Relaxed structures from a DFT study of interstitial H in amorphous In-Zn oxide (In:Zn = 1:2)

They can include metastable forms and reference structures, such as a clean host or a free molecule. Learned potentials proposed many of the starting structures, and made any amorphous part.

A periodic cell (HIn24O84Zn48, charge -1), relaxed in r2SCAN:
157
Lattice="12.6061 0 0 0 12.6061 0 0 0 12.6061" pbc="T T T"
O 4.786 4.57 0.123
Zn 4.913 8.296 0.247
O 12.542 8.394 0.297
Zn 4.34 12.427 0.333
In 8.05 10.027 0.38
O 10.203 10.308 0.533
Zn 1.272 11.935 0.494
O 9.561 5.011 0.619
Zn 11.774 6.663 0.601
O 6.019 9.805 0.664
O 12.545 4.932 0.886
In 11.855 1.545 0.959
Zn 8.07 3.812 0.981
O 4.23 1.728 1.123
Zn 2.554 2.719 1.202
In 8.658 6.792 1.438
Zn 8.722 0.615 1.524
O 1.232 1.263 1.649
O 7.531 2.155 1.79
O 1.891 7.187 1.76
O 7.167 5.407 1.882
O 0.755 10.705 1.892
Zn 11.344 10.964 2.05
O 7.83 11.482 1.995
O 10.643 0.181 2.144
O 10.695 2.792 2.136
In 5.071 5.098 2.141
Zn 1.436 5.324 2.128
O 4.869 7.286 2.069
Zn 0.717 8.763 2.07
O 4.142 11.85 2.22
Zn 5.857 10.919 2.257
O 2.937 4.215 2.443
O 10.631 6.791 2.353
In 11.021 4.714 2.558
O 8.149 8.442 2.652
Zn 2.485 11.145 2.854
Zn 4.469 1.146 2.956
Zn 3.21 7.616 3.11
Zn 8.682 10.275 3.313
In 6.351 7.926 3.493
Zn 1.352 1.159 3.603
Zn 10.723 1.505 3.628
O 5.249 3.604 3.58
O 10.651 9.986 3.632
O 0.2 4.957 3.67
In 6.977 2.396 3.801
Zn 10.975 8.044 3.77
O 2.888 9.455 3.799
O 0.339 8.25 3.985
O 6.021 9.977 3.986
O 5.792 0.713 4.332
O 3.099 1.745 4.283
O 8.987 1.703 4.428
O 1.312 11.873 4.379
O 2.855 6.223 4.528
O 12.389 1.801 4.57
In 3.365 3.962 4.65
Zn 0.929 6.51 4.689
O 5.812 6.453 4.768
O 10.342 4.504 4.902
Zn 4.405 9.637 5.065
In 1.137 9.882 5.055
O 8.542 10.846 5.183
Zn 6.395 11.632 5.216
Zn 9.084 0.15 5.508
In 12.381 3.778 5.457
O 7.279 3.369 5.647
O 10.557 7.907 5.713
Zn 0.107 0.128 5.819
Zn 9.253 3.179 5.81
In 10.424 10.109 5.821
Zn 9.729 6.075 5.898
In 3.794 0.666 5.96
O 1.782 3.638 6.099
In 4.11 6.99 6.127
O 4.555 11.332 6.091
O 10.839 0.011 6.33
In 6.468 5.173 6.366
O 0.231 5.864 6.389
O 4.366 4.694 6.48
H 3.103 9.093 6.491
O 7.451 0.046 6.637
O 12.342 10.345 6.561
O 8.048 6.513 6.721
O 2.287 9.57 6.762
O 1.825 0.485 6.857
Zn 11.692 7.193 7.205
In 6.989 1.912 7.333
O 11.987 2.77 7.423
Zn 8.065 11.003 7.391
O 4.849 1.692 7.463
Zn 7.061 8.105 7.498
O 6.56 9.909 7.526
O 9.11 2.478 7.619
Zn 1.308 2.213 7.691
O 5.599 6.872 7.719
In 1.601 5.114 7.802
O 10.418 5.786 7.839
Zn 10.628 1.232 7.871
O 9.826 10.337 7.89
Zn 4.793 10.49 7.941
O 2.754 6.824 8.018
O 6.582 3.903 8.218
In 4.489 3.645 8.447
Zn 1.95 8.628 8.431
Zn 2.172 12.131 8.519
Zn 11.101 4.113 8.553
Zn 8.794 6.352 8.625
O 0.012 8.099 8.654
In 11.977 10.166 8.652
O 2.437 3.483 8.768
O 8.198 8.142 9.186
O 3.84 9.109 9.152
O 4.055 11.811 9.209
O 1.34 10.548 9.347
O 0.089 4.912 9.449
In 4.479 7.155 9.447
O 1.459 1.084 9.485
O 7.163 1.342 9.497
Zn 9.05 9.759 9.615
O 10.84 0.507 9.728
Zn 5.194 0.687 9.695
In 7.883 3.41 9.748
O 4.508 5.165 10.025
O 9.924 3.705 10.138
Zn 12.579 6.79 10.072
O 4.517 2.392 10.341
O 8.008 5.63 10.296
Zn 2.603 2.266 10.421
O 10.899 9.928 10.413
Zn 0.01 0.847 10.578
In 3.112 10.413 10.676
Zn 7.549 7.56 10.89
Zn 10.197 2.015 10.958
O 8.321 10.961 11.012
Zn 7.588 0.185 11.052
Zn 9.716 5.332 11.304
O 1.649 6.165 11.277
O 11.09 6.705 11.316
O 5.698 7.28 11.306
Zn 6.082 5.289 11.36
In 0.368 4.339 11.499
Zn 3.257 4.983 11.527
In 10.379 11.695 11.493
O 11.983 2.498 11.681
O 5.806 0.369 11.785
O 7.166 3.554 11.75
O 2.174 3.365 11.967
Zn 10.804 8.72 11.98
O 2.759 11.984 11.963
O 9.205 0.812 12.129
O 3.229 8.876 12.065
O 12.222 12.456 12.214
In 5.479 2.465 12.262
Zn 1.801 7.701 12.439
O 8.719 8.075 12.352

A periodic cell (HIn24O84Zn48, charge -1), relaxed in HSE06:
157
Lattice="12.6061 0 0 0 12.6061 0 0 0 12.6061" pbc="T T T"
O 4.782 4.568 0.114
Zn 4.917 8.3 0.231
O 12.537 8.389 0.313
Zn 4.313 12.443 0.318
In 8.062 10.041 0.36
O 10.206 10.325 0.513
Zn 1.248 11.9 0.462
O 9.557 5.017 0.628
Zn 11.754 6.662 0.593
O 6.047 9.784 0.665
O 12.557 4.946 0.886
In 11.878 1.544 0.969
Zn 8.051 3.818 0.967
O 4.24 1.738 1.107
Zn 2.563 2.726 1.196
Zn 8.73 0.607 1.535
In 8.653 6.788 1.453
O 1.24 1.277 1.656
O 7.575 2.168 1.823
O 7.152 5.415 1.843
O 1.897 7.199 1.776
O 0.754 10.708 1.891
O 7.848 11.457 1.988
O 10.659 0.199 2.145
O 10.744 2.808 2.135
In 5.073 5.094 2.125
Zn 1.443 5.337 2.145
O 4.874 7.277 2.082
Zn 0.721 8.766 2.087
Zn 11.331 10.972 2.055
Zn 5.859 10.905 2.246
O 4.144 11.85 2.201
O 2.941 4.218 2.444
O 10.625 6.777 2.355
In 11.044 4.721 2.548
O 8.153 8.387 2.717
Zn 4.469 1.138 2.945
Zn 2.486 11.145 2.853
Zn 3.216 7.62 3.126
Zn 8.662 10.24 3.327
In 6.337 7.921 3.507
Zn 1.36 1.176 3.609
Zn 10.726 1.535 3.624
O 5.26 3.623 3.573
O 10.644 9.971 3.626
O 0.194 4.976 3.678
In 6.984 2.405 3.805
Zn 10.981 8.032 3.772
O 2.878 9.468 3.798
O 0.343 8.257 4.005
O 6.027 9.976 3.981
O 5.823 0.719 4.279
O 3.119 1.742 4.293
O 8.998 1.696 4.439
O 1.298 11.876 4.381
O 2.87 6.213 4.534
O 12.397 1.822 4.572
In 3.386 3.975 4.65
Zn 0.948 6.512 4.705
O 5.845 6.447 4.78
O 10.354 4.496 4.93
Zn 4.409 9.634 5.072
In 1.138 9.894 5.057
O 8.572 10.836 5.197
Zn 6.37 11.664 5.199
Zn 9.108 0.147 5.525
In 12.386 3.792 5.457
O 7.275 3.362 5.648
O 10.555 7.886 5.713
Zn 0.105 0.154 5.806
Zn 9.249 3.166 5.812
In 10.425 10.068 5.816
Zn 9.728 6.064 5.926
In 3.772 0.673 5.976
O 1.786 3.654 6.078
In 4.145 7.023 6.107
O 4.547 11.356 6.08
O 10.858 0.022 6.355
In 6.467 5.162 6.367
O 0.24 5.863 6.402
O 4.381 4.684 6.475
H 3.073 9.083 6.486
O 7.45 0.046 6.617
O 12.325 10.3 6.556
O 8.044 6.483 6.746
O 2.278 9.578 6.758
O 1.823 0.494 6.864
Zn 11.696 7.186 7.213
In 6.992 1.902 7.331
Zn 8.056 10.976 7.331
O 4.857 1.696 7.439
O 11.986 2.793 7.421
Zn 7.05 8.089 7.526
O 6.554 9.897 7.545
O 9.095 2.47 7.624
Zn 1.297 2.223 7.685
O 5.597 6.849 7.724
In 1.617 5.114 7.787
Zn 10.624 1.246 7.881
O 10.423 5.8 7.869
O 9.823 10.32 7.875
Zn 4.784 10.483 7.934
O 2.757 6.812 8.016
O 6.584 3.887 8.22
In 4.497 3.643 8.427
Zn 1.95 8.613 8.413
Zn 2.159 12.144 8.538
Zn 11.113 4.127 8.573
Zn 8.782 6.35 8.64
In 11.978 10.142 8.64
O 2.451 3.486 8.733
O 0.016 8.091 8.666
O 8.197 8.142 9.206
O 3.826 9.091 9.155
O 4.044 11.8 9.206
O 1.322 10.552 9.343
In 4.474 7.143 9.428
O 1.442 1.1 9.488
O 7.158 1.339 9.489
O 0.111 4.898 9.47
Zn 9.053 9.767 9.603
O 10.828 0.53 9.746
Zn 5.191 0.676 9.697
In 7.875 3.4 9.745
O 4.498 5.16 10.01
O 9.902 3.702 10.142
Zn 12.575 6.774 10.082
O 4.508 2.388 10.316
O 7.994 5.623 10.31
Zn 2.596 2.294 10.392
O 10.903 9.953 10.4
Zn 12.598 0.873 10.58
In 3.097 10.394 10.659
Zn 7.547 7.558 10.907
Zn 10.197 2.027 10.987
O 8.324 10.966 11.009
Zn 7.583 0.193 11.055
Zn 6.072 5.286 11.342
Zn 9.702 5.331 11.315
O 1.643 6.17 11.296
O 11.074 6.717 11.315
O 5.685 7.277 11.283
In 0.379 4.341 11.517
Zn 3.255 4.99 11.516
In 10.374 11.71 11.483
O 11.981 2.514 11.705
O 7.15 3.53 11.737
O 5.791 0.378 11.771
O 2.175 3.368 11.955
Zn 10.823 8.745 11.973
O 2.749 11.946 11.953
O 9.196 0.806 12.133
O 3.226 8.88 12.06
In 5.451 2.471 12.225
O 12.21 12.47 12.211
O 8.703 8.078 12.383
Zn 1.802 7.706 12.458

A periodic cell (HIn24O84Zn48, charge -1), relaxed in r2SCAN:
157
Lattice="12.6061 0 0 0 12.6061 0 0 0 12.6061" pbc="T T T"
O 12.582 8.34 0.294
Zn 4.943 8.382 0.346
Zn 4.379 12.318 0.27
O 4.473 4.454 0.359
In 8.044 10.025 0.357
Zn 1.254 11.867 0.431
O 5.967 10.006 0.521
O 10.222 10.282 0.491
O 9.622 5.022 0.584
Zn 11.775 6.624 0.558
In 11.743 1.472 0.884
Zn 8.175 3.769 0.927
O 12.517 4.882 0.851
Zn 2.367 2.437 1.032
O 4.113 1.611 1.101
O 7.127 5.531 1.332
In 8.722 6.893 1.357
Zn 8.713 0.646 1.524
O 1.101 1.093 1.633
O 1.978 7.11 1.736
O 7.543 2.205 1.834
H 3.563 4.195 1.819
O 0.78 10.631 1.835
Zn 11.394 10.925 1.987
O 7.867 11.525 1.952
O 10.63 0.127 2.137
O 10.67 2.756 2.114
Zn 1.409 5.3 2.051
Zn 0.781 8.694 2.063
O 5.045 7.497 2.176
Zn 5.898 10.991 2.217
O 4.117 11.802 2.174
O 2.748 3.952 2.346
O 10.636 6.786 2.335
In 11.014 4.688 2.527
O 8.15 8.612 2.484
Zn 2.482 11.065 2.804
Zn 4.374 1.037 2.925
In 5.971 5.562 3.067
Zn 3.326 7.556 3.071
Zn 8.787 10.387 3.277
O 5.221 3.689 3.538
Zn 1.326 1.045 3.586
Zn 10.725 1.46 3.605
O 0.233 4.907 3.622
O 10.735 9.972 3.587
Zn 11.042 8.037 3.738
In 6.462 8.237 3.682
O 2.983 9.397 3.703
In 6.912 2.342 3.83
O 0.407 8.179 3.96
O 6.047 10.261 3.991
O 3.054 1.728 4.251
O 5.667 0.749 4.389
O 8.955 1.647 4.377
O 1.367 11.742 4.379
O 2.95 6.157 4.506
O 12.386 1.735 4.555
In 3.347 3.914 4.619
Zn 0.987 6.443 4.649
O 10.333 4.511 4.798
In 1.352 9.705 5.107
Zn 4.321 9.718 5.145
O 8.687 10.811 5.187
Zn 6.322 11.664 5.336
In 12.384 3.731 5.403
O 5.336 8.03 5.431
Zn 9.111 0.137 5.508
O 7.258 3.377 5.642
Zn 9.243 3.176 5.686
O 10.582 7.893 5.66
Zn 9.659 6.098 5.774
In 10.596 10.128 5.768
Zn 0.184 12.59 5.788
In 3.831 0.735 5.962
O 1.79 3.606 6.062
O 4.442 11.366 6.189
O 0.239 5.807 6.339
O 10.907 12.494 6.275
O 4.39 4.666 6.429
In 3.828 6.871 6.376
O 2.707 8.781 6.391
In 6.443 5.126 6.526
O 7.925 6.567 6.526
O 7.484 0.014 6.649
O 12.54 10.276 6.551
O 1.862 0.449 6.831
Zn 11.677 7.129 7.143
Zn 6.764 8.122 7.24
Zn 8.179 10.882 7.269
In 7.085 1.892 7.421
O 9.202 2.406 7.448
O 11.989 2.77 7.379
O 6.555 9.98 7.374
O 4.901 1.707 7.486
Zn 1.274 2.143 7.634
O 10.313 5.764 7.697
Zn 10.682 1.169 7.784
O 5.515 6.758 7.818
O 9.929 10.23 7.84
In 1.456 5.015 7.862
Zn 4.847 10.499 7.989
O 6.56 3.877 8.244
O 2.684 6.656 8.202
Zn 2.07 8.613 8.224
In 4.449 3.624 8.51
Zn 10.917 4.061 8.462
Zn 8.762 6.521 8.487
Zn 2.247 12.102 8.495
O 0.059 8.017 8.566
In 12.032 10.056 8.628
O 2.385 3.39 8.731
O 8.022 8.208 9.085
O 3.946 9.032 9.119
O 1.465 10.411 9.166
O 4.095 11.791 9.256
O 1.406 0.981 9.437
O 12.539 4.86 9.415
O 7.193 1.449 9.571
In 4.485 7.067 9.623
Zn 9.045 9.711 9.568
O 10.798 0.466 9.655
Zn 5.229 0.682 9.756
In 7.678 3.617 9.94
Zn 0.02 6.771 10.036
O 9.796 3.667 10.081
O 4.429 5.083 10.09
O 8.139 5.711 10.19
Zn 2.548 2.168 10.364
O 4.452 2.348 10.358
O 10.917 9.884 10.37
Zn 12.549 0.841 10.527
In 3.149 10.307 10.632
Zn 10.095 1.968 10.819
Zn 7.507 7.487 10.811
O 8.335 10.973 10.96
Zn 7.593 0.203 11.08
Zn 9.761 5.344 11.234
O 1.573 6.072 11.26
O 11.121 6.716 11.275
In 0.272 4.279 11.45
In 10.361 11.658 11.439
O 5.714 7.229 11.466
O 11.876 2.448 11.624
Zn 3.193 4.872 11.553
O 5.823 0.436 11.806
O 2.04 3.238 11.894
O 7.012 3.668 11.889
O 2.769 11.859 11.932
O 3.275 8.726 11.97
Zn 10.837 8.706 11.956
O 9.232 0.808 12.136
O 12.21 12.4 12.145
O 8.719 8.105 12.241
In 5.328 2.528 12.322
Zn 5.963 5.466 12.271
Zn 1.82 7.611 12.412

A periodic cell (HIn24O84Zn48, charge -1), relaxed in HSE06:
157
Lattice="12.6061 0 0 0 12.6061 0 0 0 12.6061" pbc="T T T"
O 4.443 4.438 0.316
O 12.576 8.331 0.306
Zn 4.944 8.387 0.337
In 8.062 10.04 0.337
Zn 4.346 12.343 0.255
Zn 1.238 11.861 0.414
O 6.006 9.983 0.526
O 10.225 10.296 0.475
O 9.601 5.027 0.602
Zn 11.752 6.622 0.557
O 12.516 4.89 0.848
In 11.762 1.48 0.888
Zn 8.15 3.766 0.936
Zn 2.376 2.454 1.017
O 4.119 1.625 1.079
O 7.117 5.521 1.385
In 8.707 6.886 1.386
Zn 8.727 0.632 1.532
O 1.11 1.11 1.627
O 1.979 7.113 1.744
H 3.56 4.205 1.815
O 0.788 10.636 1.83
O 7.584 2.201 1.875
O 7.889 11.499 1.946
Zn 11.391 10.934 1.992
O 10.65 0.144 2.129
O 10.715 2.771 2.115
Zn 1.406 5.304 2.055
Zn 0.788 8.698 2.068
O 5.057 7.498 2.18
Zn 5.904 10.985 2.204
O 4.124 11.812 2.157
O 2.754 3.96 2.341
O 10.627 6.774 2.341
In 11.024 4.695 2.529
O 8.162 8.552 2.573
Zn 2.494 11.059 2.803
Zn 4.374 1.051 2.91
Zn 3.338 7.549 3.066
In 6.024 5.545 3.164
Zn 8.777 10.353 3.291
O 5.229 3.677 3.54
Zn 1.33 1.056 3.584
Zn 10.732 1.479 3.598
O 0.227 4.919 3.624
O 10.738 9.972 3.588
Zn 11.043 8.036 3.74
In 6.428 8.243 3.678
O 2.982 9.397 3.704
In 6.925 2.332 3.843
O 0.409 8.182 3.967
O 6.055 10.268 3.985
O 3.065 1.726 4.255
O 5.673 0.756 4.365
O 8.97 1.634 4.386
O 1.369 11.735 4.378
O 2.958 6.157 4.511
O 12.394 1.745 4.557
In 3.363 3.916 4.617
Zn 0.996 6.443 4.658
O 10.342 4.505 4.812
In 1.352 9.704 5.101
Zn 4.316 9.728 5.146
O 8.711 10.81 5.198
Zn 6.311 11.693 5.313
In 12.391 3.739 5.398
O 5.338 8.05 5.438
Zn 9.133 0.139 5.536
O 7.263 3.373 5.64
Zn 9.245 3.163 5.684
O 10.581 7.886 5.66
Zn 9.664 6.094 5.794
In 10.601 10.112 5.769
Zn 0.192 12.598 5.774
In 3.83 0.735 5.958
O 1.793 3.624 6.032
O 4.454 11.378 6.186
O 0.241 5.801 6.345
O 10.93 12.489 6.292
O 4.406 4.668 6.415
In 3.84 6.876 6.362
O 2.706 8.788 6.379
In 6.449 5.115 6.523
O 12.533 10.234 6.546
O 7.481 0.016 6.638
O 7.926 6.546 6.55
O 1.874 0.452 6.827
Zn 11.681 7.125 7.144
Zn 6.769 8.111 7.249
Zn 8.17 10.87 7.233
O 4.912 1.719 7.449
In 7.091 1.886 7.426
O 9.194 2.38 7.439
O 11.989 2.79 7.369
O 6.564 9.962 7.435
Zn 1.268 2.145 7.611
O 10.317 5.773 7.717
Zn 10.688 1.173 7.79
O 5.51 6.751 7.804
O 9.933 10.222 7.834
In 1.461 5.016 7.851
Zn 4.849 10.496 7.995
O 6.564 3.872 8.242
O 2.684 6.65 8.16
Zn 2.07 8.603 8.21
In 4.452 3.618 8.475
Zn 10.928 4.075 8.478
Zn 8.753 6.512 8.506
Zn 2.232 12.109 8.506
O 0.059 8.009 8.575
In 12.031 10.033 8.619
O 2.392 3.389 8.682
O 8.035 8.2 9.118
O 3.93 9.01 9.132
O 1.453 10.408 9.158
O 4.083 11.779 9.255
O 1.384 0.992 9.427
O 12.561 4.85 9.427
O 7.184 1.458 9.568
In 4.496 7.054 9.598
Zn 9.051 9.717 9.562
O 10.791 0.481 9.667
Zn 5.22 0.672 9.761
In 7.66 3.623 9.947
O 4.383 5.08 10.029
Zn 0.006 6.76 10.045
O 9.773 3.667 10.082
O 8.123 5.702 10.204
Zn 2.534 2.195 10.323
O 4.44 2.348 10.322
O 10.927 9.906 10.363
Zn 12.537 0.862 10.529
In 3.13 10.294 10.621
Zn 10.093 1.977 10.832
Zn 7.503 7.48 10.835
O 8.343 10.981 10.959
Zn 7.588 0.213 11.083
Zn 9.74 5.343 11.253
O 1.56 6.081 11.27
O 11.102 6.721 11.28
In 10.361 11.672 11.431
In 0.273 4.285 11.462
Zn 3.18 4.875 11.509
O 5.695 7.203 11.458
O 11.869 2.466 11.639
O 5.806 0.445 11.789
O 2.028 3.236 11.87
O 6.995 3.658 11.893
O 2.755 11.839 11.915
Zn 10.856 8.728 11.951
O 3.263 8.755 11.99
O 9.223 0.804 12.135
O 12.199 12.417 12.144
In 5.296 2.538 12.273
Zn 5.949 5.474 12.342
O 8.698 8.1 12.287
Zn 1.822 7.614 12.423
